Relaxed point defects in RhTaO4 (P2)

Each is one defect in a periodic cell, named by the atoms that it adds and removes. Nearby atoms may have rearranged, and its site needn't be the most stable one. Unless it was free, the lattice is the bulk crystal's, which may come from another functional.

Ta in place of one Rh atom (O64Rh15Ta17, charge +2), loosely relaxed in r2SCAN:
96
Lattice="-9.1996 -5.6837 0.0038 9.1996 -5.6837 -0.0038 -0.0218 -5.6837 10.116" pbc="T T T"
Rh -0.014 -10.602 0.013
Rh 2.301 -2.053 0.017
O -3.39 -9.3 0.85
O -3.479 -6.336 0.813
O 1.214 -9.238 0.899
O -8.127 -6.411 0.91
O 1.078 -6.413 0.88
O 5.64 -6.362 0.878
O -3.401 -3.563 0.876
O 1.227 -3.583 0.892
O -1.104 -10.681 1.745
O -5.775 -7.889 1.729
O 3.362 -7.858 1.735
O -1.218 -7.842 1.738
O -5.689 -4.962 1.661
O -1.077 -5.01 1.703
O 3.569 -5.024 1.668
O -1.247 -2.174 1.711
Ta -0.05 -12.219 2.502
Ta 2.242 -9.422 2.517
Ta 4.594 -6.609 2.523
Rh -4.605 -6.485 2.528
Ta 0.039 -6.534 2.55
Ta -2.253 -3.738 2.536
Ta 2.323 -3.612 2.473
Ta -2.333 -9.296 2.582
O -3.434 -7.887 3.328
O 1.238 -7.856 3.342
O 5.829 -7.856 3.315
O -7.991 -7.842 3.319
O 1.095 -4.998 3.309
O -3.58 -10.708 3.385
O 1.067 -10.694 3.351
O -3.519 -4.964 3.397
O -1.081 -6.412 4.148
O -1.087 -12.096 4.173
O -5.818 -9.298 4.208
O -1.237 -9.268 4.161
O 3.392 -9.245 4.177
O 3.552 -6.363 4.172
O -5.73 -6.336 4.244
O -1.223 -3.555 4.153
Rh -2.311 -7.736 5.035
Rh 0.005 -4.917 5.04
Ta 4.576 -10.651 5.082
Rh -0.028 -10.608 5.06
Rh -6.908 -7.749 5.066
Rh 2.306 -7.733 5.08
Rh 6.903 -7.749 5.061
Ta -4.595 -10.575 5.185
O -3.501 -12.026 5.862
O 5.79 -9.26 5.92
O -8.004 -9.247 5.95
O -3.402 -9.232 5.91
O 1.172 -9.217 5.928
O -3.485 -6.336 5.86
O 1.083 -12.077 5.957
O 1.089 -6.388 5.957
O -5.751 -10.673 6.744
O 3.471 -10.638 6.725
O -1.205 -13.472 6.776
O -1.121 -10.619 6.773
O -5.809 -7.873 6.784
O 3.415 -7.864 6.798
O -1.22 -7.796 6.776
O -1.093 -4.943 6.757
Ta 2.246 -9.244 7.501
Rh -4.611 -12.16 7.601
Rh 4.579 -12.16 7.568
Ta -0.016 -12.101 7.586
Ta -6.951 -9.25 7.566
Ta 6.92 -9.25 7.603
Ta -0.016 -6.429 7.585
Ta -2.278 -9.245 7.669
O -3.423 -13.557 8.389
O 1.174 -13.472 8.397
O 5.721 -10.674 8.426
O -8.138 -10.626 8.416
O -3.502 -10.64 8.445
O 1.09 -10.62 8.397
O -3.447 -7.864 8.371
O 1.187 -7.795 8.394
O -1.228 -14.932 9.224
O -1.115 -12.077 9.214
O -5.82 -9.259 9.248
O -1.204 -9.218 9.243
O -1.121 -6.389 9.213
O -5.746 -12.021 9.313
O 3.471 -12.027 9.308
O 3.372 -9.232 9.259
Ta 4.563 -10.575 9.986
Rh -2.323 -13.433 10.106
Rh 2.268 -13.432 10.107
Ta -4.608 -10.652 10.087
Rh -0.004 -10.608 10.11
Rh -2.339 -7.733 10.09

Ta in place of one Rh atom (O64Rh15Ta17, charge +1, atomic moments summing to 1 μB), loosely relaxed in r2SCAN:
96
Lattice="-9.1996 -5.6837 0.0038 9.1996 -5.6837 -0.0038 -0.0218 -5.6837 10.116" pbc="T T T"
Rh -0.007 -10.599 0.014
Rh 2.301 -2.056 0.018
O -3.477 -6.336 0.816
O -3.393 -9.294 0.854
O 1.216 -9.239 0.905
O -8.123 -6.407 0.913
O 1.092 -6.432 0.891
O 5.631 -6.332 0.889
O -3.403 -3.564 0.875
O 1.223 -3.586 0.89
O -1.103 -10.677 1.742
O -5.775 -7.885 1.73
O 3.361 -7.857 1.735
O -1.213 -7.841 1.739
O -5.692 -4.957 1.66
O -1.077 -5.014 1.695
O 3.55 -5.012 1.672
O -1.24 -2.177 1.715
Ta -0.06 -12.22 2.503
Ta 2.239 -9.424 2.531
Ta 4.594 -6.61 2.523
Rh -4.605 -6.481 2.528
Ta 0.05 -6.534 2.55
Ta -2.248 -3.738 2.526
Ta 2.319 -3.608 2.47
Ta -2.33 -9.293 2.584
O -3.434 -7.884 3.327
O 1.236 -7.858 3.344
O 5.83 -7.856 3.312
O -7.996 -7.841 3.319
O 1.092 -4.993 3.312
O -3.56 -10.698 3.381
O 1.068 -10.696 3.359
O -3.514 -4.96 3.396
O -1.081 -6.412 4.146
O -1.098 -12.113 4.164
O -5.815 -9.291 4.204
O -1.233 -9.272 4.163
O 3.4 -9.248 4.173
O -5.732 -6.337 4.242
O 3.555 -6.332 4.16
O -1.226 -3.554 4.151
Rh -2.309 -7.741 5.035
Rh -0.004 -4.914 5.042
Rh -0.041 -10.624 5.069
Ta 4.574 -10.649 5.081
Rh -6.91 -7.752 5.062
Rh 6.896 -7.758 5.061
Rh 2.308 -7.734 5.094
Ta -4.59 -10.58 5.17
O -3.504 -12.031 5.861
O 5.786 -9.265 5.927
O -8.008 -9.246 5.949
O -3.399 -9.24 5.915
O 1.145 -9.247 5.938
O -3.484 -6.338 5.851
O 1.077 -12.092 5.955
O 1.091 -6.38 5.962
O -5.746 -10.666 6.744
O 3.461 -10.627 6.712
O -1.21 -13.475 6.778
O -1.131 -10.629 6.78
O -5.811 -7.87 6.778
O 3.426 -7.856 6.809
O -1.216 -7.792 6.775
O -1.098 -4.939 6.76
Ta 2.242 -9.23 7.487
Rh -4.607 -12.153 7.608
Rh 4.573 -12.154 7.557
Ta -0.017 -12.095 7.585
Ta -6.948 -9.25 7.561
Ta 6.914 -9.25 7.611
Ta -0.016 -6.426 7.583
Ta -2.275 -9.227 7.685
O -3.424 -13.552 8.396
O 1.176 -13.476 8.395
O 5.712 -10.665 8.424
O -8.134 -10.623 8.416
O 1.101 -10.629 8.391
O -3.46 -7.854 8.358
O 1.185 -7.79 8.394
O -3.494 -10.634 8.455
O -1.226 -14.932 9.226
O -1.11 -12.092 9.217
O -5.816 -9.265 9.241
O -1.177 -9.253 9.233
O -1.119 -6.382 9.209
O -5.745 -12.021 9.32
O 3.472 -12.032 9.307
O 3.367 -9.238 9.254
Ta 4.557 -10.582 9.999
Rh -2.322 -13.436 10.111
Rh 2.272 -13.443 10.106
Ta -4.603 -10.648 10.088
Rh 0.011 -10.626 10.102
Rh -2.334 -7.733 10.075
